Relaxed crystal structures

Sr2Pt3In4 (P-62m), relaxed in r2SCAN:
{"group": "P-62m", "cell": {"a": 14.725, "c": 4.544}, "sites": [["Sr", "2c", "1/3", "2/3", 0], ["Sr", "3f", 0.4482, 0, 0], ["Sr", "3g", 0.8131, 0, 0.5], ["Pt", "3f", 0.1815, 0, 0], ["Pt", "3f", 0.6476, 0, 0], ["Pt", "6k", 0.1698, 0.4823, 0.5], ["In", "1a", 0, 0, 0], ["In", "3g", 0.2772, 0, 0.5], ["In", "6j", 0.1839, 0.3793, 0], ["In", "6k", 0.1245, 0.645, 0.5]]}

SrAu3In3 (Pmmn), relaxed in r2SCAN:
{"group": "Pmmn", "origin": 2, "cell": {"a": 4.571, "b": 7.834, "c": 9.17}, "sites": [["Sr", "2a", 0.25, 0.25, 0.2276], ["Au", "2b", 0.25, 0.75, 0.4515], ["Au", "4e", 0.25, 0.0207, 0.9101], ["In", "2b", 0.25, 0.75, 0.131], ["In", "4e", 0.25, 0.0528, 0.6146]]}

PtIn (C2/m), relaxed in r2SCAN:
{"group": "C2/m", "cell": {"a": 13.245, "b": 4.437, "c": 7.668, "beta": 123.19}, "sites": [["Pt", "2a", 0, 0, 0], ["Pt", "4i", 0.1089, 0, 0.4416], ["Pt", "4i", 0.2599, 0, 0.2609], ["In", "2d", 0, 0.5, 0.5], ["In", "4i", 0.1484, 0, 0.8439], ["In", "4i", 0.3712, 0, 0.7573]]}

PtIn (C2/m), relaxed in revTPSS:
{"group": "C2/m", "cell": {"a": 13.075, "b": 4.439, "c": 7.555, "beta": 122.77}, "sites": [["Pt", "2a", 0, 0, 0], ["Pt", "4i", 0.1086, 0, 0.4446], ["Pt", "4i", 0.2586, 0, 0.2674], ["In", "2d", 0, 0.5, 0.5], ["In", "4i", 0.1507, 0, 0.8466], ["In", "4i", 0.3734, 0, 0.7588]]}

PtIn (P63/mmc), relaxed in revTPSS:
{"group": "P6_3/mmc", "cell": {"a": 4.072, "c": 5.55}, "sites": [["Pt", "2a", 0, 0, 0], ["In", "2c", "1/3", "2/3", 0.25]]}

PrPt4In (F-43m), relaxed in r2SCAN:
{"group": "F-43m", "cell": {"a": 7.674}, "sites": [["Pr", "4a", 0, 0, 0], ["Pt", "16e", 0.6243, 0.6243, 0.6243], ["In", "4c", 0.25, 0.25, 0.25]]}

PrPt2 (Fd-3m), relaxed in r2SCAN:
{"group": "Fd-3m", "origin": 1, "cell": {"a": 7.79}, "sites": [["Pr", "8a", 0, 0, 0], ["Pt", "16d", 0.625, 0.625, 0.625]]}

SrAuIn (Pnma), relaxed in r2SCAN:
{"group": "Pnma", "cell": {"a": 7.728, "b": 4.798, "c": 8.504}, "sites": [["Sr", "4c", 0.0256, 0.25, 0.1831], ["Au", "4c", 0.2834, 0.25, 0.884], ["In", "4c", 0.1548, 0.25, 0.5663]]}

HoPtIn (P-62m), relaxed in r2SCAN:
{"group": "P-62m", "cell": {"a": 7.611, "c": 3.823}, "sites": [["Ho", "3f", 0.4059, 0, 0], ["Pt", "1a", 0, 0, 0], ["Pt", "2d", "1/3", "2/3", 0.5], ["In", "3g", 0.7389, 0, 0.5]]}

SrMgPt (Pnma), relaxed in r2SCAN:
{"group": "Pnma", "cell": {"a": 7.572, "b": 4.431, "c": 8.594}, "sites": [["Sr", "4c", 0.0278, 0.25, 0.1778], ["Mg", "4c", 0.1364, 0.25, 0.5617], ["Pt", "4c", 0.2806, 0.25, 0.8829]]}

SrMgPd (Pnma), relaxed in r2SCAN:
{"group": "Pnma", "cell": {"a": 7.649, "b": 4.455, "c": 8.79}, "sites": [["Sr", "4c", 0.0295, 0.25, 0.1782], ["Mg", "4c", 0.1352, 0.25, 0.5594], ["Pd", "4c", 0.2799, 0.25, 0.8814]]}
